Relaxed structures from a DFT study of a vacancy of Al next to a vacancy of N in AlN (P63mc)

They can include metastable forms, forms that only their symmetry keeps from distorting, and reference structures, such as a clean host or a free molecule. Many lattices were held, and may come from another functional. Learned potentials proposed many of the starting structures, and made any amorphous part.

A supercell with the defect (79 Al and 79 N atoms, charge -1, net moment 1 μB), relaxed in HSE06:
158
Lattice="-12.4285 0 0 6.2142 -5.3817 9.9579 -1.5536 13.4542 0" pbc="T T T"
Al -9.322 1.793 0.006
Al -6.216 1.8 0.002
Al -7.776 4.49 0.004
Al -9.324 7.175 0.003
Al -6.225 7.178 0.002
Al -10.873 9.867 0.006
Al -7.782 9.858 0.02
Al -4.656 9.868 0
Al -12.43 12.553 0.009
Al -9.334 12.552 0.024
N -4.664 -0.899 1.85
N -10.874 -0.904 1.909
N -7.779 -0.895 1.916
N -1.545 -0.895 1.902
N -9.325 1.794 1.903
N -6.226 1.801 1.906
N -3.101 1.801 1.903
N 0.003 1.793 1.902
N -10.881 4.477 1.877
N -7.777 4.489 1.905
N -4.663 4.486 1.9
N -1.551 4.479 1.9
N -9.321 7.182 1.88
N -6.215 7.171 1.901
N -3.11 7.175 1.9
N 0.015 7.183 1.886
N -10.866 9.864 1.884
N -7.768 9.855 1.913
N -4.661 9.853 1.904
N -1.561 9.863 1.877
Al -1.531 6.29 2.251
Al -10.872 0.888 2.494
Al -7.774 0.895 2.498
Al -4.665 0.884 2.451
Al -1.551 0.893 2.484
Al -9.334 3.593 2.506
Al -6.226 3.59 2.49
Al -3.116 3.585 2.478
Al 0.02 3.586 2.483
Al -7.788 6.286 2.505
Al -4.671 6.275 2.482
Al -9.332 8.963 2.503
Al -6.217 8.967 2.493
Al -3.096 8.985 2.483
Al -10.877 11.642 2.516
Al -1.552 11.647 2.504
Al -7.761 11.663 2.466
Al -4.67 11.667 2.452
Al -10.866 6.276 2.556
Al 0.003 8.979 2.557
N 1.697 6.176 4.342
N -0.016 9.141 4.345
N -9.301 -1.776 4.408
N -6.207 -1.795 4.38
N -3.112 -1.787 4.371
N -0.03 -1.766 4.398
N -7.759 0.893 4.397
N -4.664 0.897 4.37
N -1.559 0.911 4.388
N 1.554 0.89 4.396
N -9.311 3.543 4.401
N -6.211 3.593 4.391
N -3.112 3.595 4.381
N -0.003 3.587 4.382
N -7.739 6.284 4.396
N -4.651 6.281 4.383
N -9.317 8.97 4.394
N -6.207 8.972 4.394
N -3.106 8.969 4.383
Al -7.759 -0.902 4.979
Al -4.664 -0.899 4.962
Al -1.563 -0.888 4.973
Al 1.552 -0.919 4.976
Al -9.315 1.776 4.988
Al -6.216 1.795 4.969
Al -3.118 1.781 4.966
Al 0.007 1.781 4.979
Al -1.547 4.37 5.018
Al -7.785 4.492 4.971
Al -4.669 4.488 4.981
Al 1.57 4.516 4.981
Al -9.368 7.159 4.975
Al -6.228 7.184 4.984
Al -3.201 7.244 5.024
Al 1.518 9.834 4.976
Al -7.779 9.861 4.972
Al -4.665 9.884 4.972
Al -1.515 9.865 4.982
N -6.209 -3.591 6.878
N -3.103 -3.59 6.875
N -0.014 -3.575 6.889
N 3.113 -3.583 6.89
N -7.76 -0.895 6.891
N -4.659 -0.898 6.868
N -1.563 -0.888 6.876
N 1.549 -0.896 6.885
N -6.212 1.793 6.876
N -3.111 1.799 6.864
N -0.004 1.798 6.879
N 3.111 1.782 6.895
N -7.768 4.484 6.875
N -4.661 4.487 6.872
N -1.562 4.487 6.868
N 1.556 4.467 6.886
N -9.312 7.176 6.886
N -6.205 7.175 6.88
N -3.109 7.168 6.872
N -0.017 7.166 7.185
Al 1.532 6.29 7.445
Al -0.003 8.945 7.445
Al -6.21 -1.802 7.459
Al -3.106 -1.794 7.464
Al -0.007 -1.794 7.466
Al 3.105 -1.804 7.457
Al -7.762 0.894 7.471
Al -4.659 0.893 7.456
Al -1.558 0.9 7.465
Al 1.549 0.893 7.465
Al -6.219 3.591 7.458
Al -3.118 3.586 7.473
Al 0.013 3.596 7.476
Al 3.104 3.59 7.46
Al -7.775 6.283 7.463
Al -4.668 6.274 7.481
Al -1.535 6.29 7.497
Al -6.213 8.969 7.468
Al -3.094 8.979 7.478
Al 3.098 8.962 7.462
N -4.656 0.893 9.35
N -4.658 -4.487 9.37
N -1.558 -4.49 9.374
N 4.664 -4.484 9.373
N 1.549 -4.434 9.393
N -6.21 -1.8 9.361
N -3.108 -1.796 9.362
N -0.012 -1.782 9.373
N 3.108 -1.784 9.37
N -1.558 0.898 9.362
N 1.546 0.898 9.37
N 4.668 0.898 9.396
N -6.21 3.592 9.351
N -3.112 3.58 9.357
N -0.008 3.588 9.373
N 3.111 3.581 9.364
N -1.609 6.247 9.406
N -7.756 6.278 9.364
N -4.667 6.279 9.368
N 1.595 6.253 9.39
Al -0.001 7.175 9.822
Al 4.666 -0.915 9.926
Al -6.185 1.81 9.943
Al 3.094 1.802 9.928
Al -6.213 -3.595 9.956
Al 3.105 -3.588 9.951
Al -4.658 -0.897 9.955
Al 1.546 -0.9 9.951
Al 4.664 4.487 9.953
Al 3.114 7.168 9.956
